Relaxed surfaces of Po5Te4I (C2/m)

Miller indices refer to the conventional cell with roughly a = 8.0 Å, b = 4.4 Å, c = 20.4 Å, beta = 93.5°. A slab's termination, or an adsorbate's site, needn't be the most stable one. Unless it was free, the lattice is the bulk crystal's, which may come from another functional.

A (001) slab (2 I, 10 Po and 8 Te atoms), relaxed in r2SCAN+rVV10 with the first 14 atoms held:
20
Lattice="-2.1686 4.012 0 -6.5059 -4.012 0 0 0 35.0889" pbc="T T F"
Po -4.337 -0.987 11.533
Po -2.169 3.025 11.533
Te -6.506 0.311 13.471
Te -2.169 0.311 13.471
Te -6.506 -1.678 15.636
Te -4.337 2.334 15.636
Po -4.337 -0.488 17.544
Po -2.169 3.524 17.544
Te -6.506 0.702 19.453
Te -2.169 0.702 19.453
Te -6.506 -1.287 21.618
Te -2.169 -1.287 21.618
Po -6.506 -4.001 23.556
Po -4.337 0.011 23.556
I -2.126 -0.349 7.416
Po -4.378 1.669 9.606
Po -6.509 -2.129 9.658
Po -2.165 1.153 25.431
Po -4.296 -2.645 25.482
I -6.549 -0.627 27.673

A (201) slab (6 I, 30 Po and 24 Te atoms), relaxed in r2SCAN+rVV10 with the first 26 atoms held:
60
Lattice="8.6745 0 0 -2.1686 21.2703 0 0 0 26.0636" pbc="T T F"
Te 2.169 5.848 10.99
Te 6.506 5.848 10.99
Po 0 1.698 11.071
Po 4.337 1.698 11.071
Te 0 18.818 11.152
Te 4.337 18.818 11.152
Po 0 9.913 11.613
Po 4.337 9.913 11.613
Te 2.169 0.084 12.638
Te 6.506 0.084 12.638
Po 2.169 17.198 12.83
Po 6.506 17.198 12.83
I 0 12.757 13.032
I 4.337 12.757 13.032
Po 2.169 8.316 13.233
Po 6.506 8.316 13.233
Te 0 4.16 13.426
Te 4.337 4.16 13.426
Po 0 15.601 14.451
Po 4.337 15.601 14.451
Te 0 6.697 14.911
Te 4.337 6.697 14.911
Po 2.169 2.546 14.992
Po 6.506 2.546 14.992
Te 2.169 19.666 15.074
Te 6.506 19.666 15.074
Te 2.149 17.949 7.28
Te 6.52 17.948 7.272
Po 6.502 0.344 7.405
Po 2.169 9.044 7.744
Po 6.506 9.035 7.733
Te 2.108 20.361 8.664
Te 6.563 20.36 8.652
Po 4.336 16.327 8.823
Po -0.002 16.245 8.916
I 2.175 12.053 9.042
I 6.496 12.055 9.034
Po -0.008 7.595 9.379
Po 4.342 7.594 9.371
Te 6.507 3.373 9.538
Te 2.168 3.388 9.563
Po 6.488 14.692 10.445
Po 2.181 14.702 10.456
Po 2.186 10.823 15.618
Po 6.494 10.813 15.607
Te 0 0.856 16.501
Te 4.336 0.871 16.526
Po 0.008 17.919 16.685
Po 4.332 17.92 16.692
I 2.178 13.46 17.03
I 6.499 13.461 17.022
Po 0.002 9.27 17.148
Po 4.339 9.187 17.241
Te 2.112 5.154 17.411
Te 6.567 5.153 17.399
Po 2.168 16.48 18.331
Po 6.506 16.47 18.32
Po 4.341 3.9 18.658
Te 2.154 7.566 18.791
Te 6.526 7.565 18.784
